Relaxed crystal structures

Sb2AsSe (Cm), relaxed in r2SCAN+rVV10:
{"group": "Cm", "cell": {"a": 11.956, "b": 3.894, "c": 4.493, "beta": 94.84}, "sites": [["Sb", "2a", 0, 0, 0], ["Sb", "2a", 0.2555, 0, 0.3739], ["As", "2a", 0.4813, 0, 0.4033], ["Se", "2a", 0.7648, 0, 0.8702]]}

TaIrTe4 (P2/m), relaxed in r2SCAN+rVV10:
{"group": "P2/m", "cell": {"a": 6.359, "b": 3.823, "c": 6.806, "beta": 88.26}, "sites": [["Ta", "1a", 0, 0, 0], ["Ir", "1e", 0.5, 0.5, 0], ["Te", "2m", 0.3434, 0, 0.2397], ["Te", "2n", 0.819, 0.5, 0.2538]]}

PdAu2Te6 (P-31m), relaxed in r2SCAN+rVV10:
{"group": "P-31m", "cell": {"a": 7.167, "c": 5.128}, "sites": [["Pd", "1a", 0, 0, 0], ["Au", "2c", "1/3", "2/3", 0], ["Te", "6k", 0.3217, 0, 0.2818]]}

Ca2LaIr (Cmcm), relaxed in r2SCAN+rVV10:
{"group": "Cmcm", "cell": {"a": 3.999, "b": 13.057, "c": 9.512}, "sites": [["Ca", "8f", 0, 0.1533, 0.0712], ["La", "4c", 0, 0.4142, 0.25], ["Ir", "4c", 0, 0.7724, 0.25]]}

Ca2LaIr (Pnma), relaxed in r2SCAN+rVV10:
{"group": "Pnma", "cell": {"a": 7.597, "b": 9.65, "c": 6.585}, "sites": [["La", "4c", 0.0511, 0.25, 0.8508], ["Ca", "8d", 0.1669, 0.0691, 0.3335], ["Ir", "4c", 0.8715, 0.25, 0.4836]]}
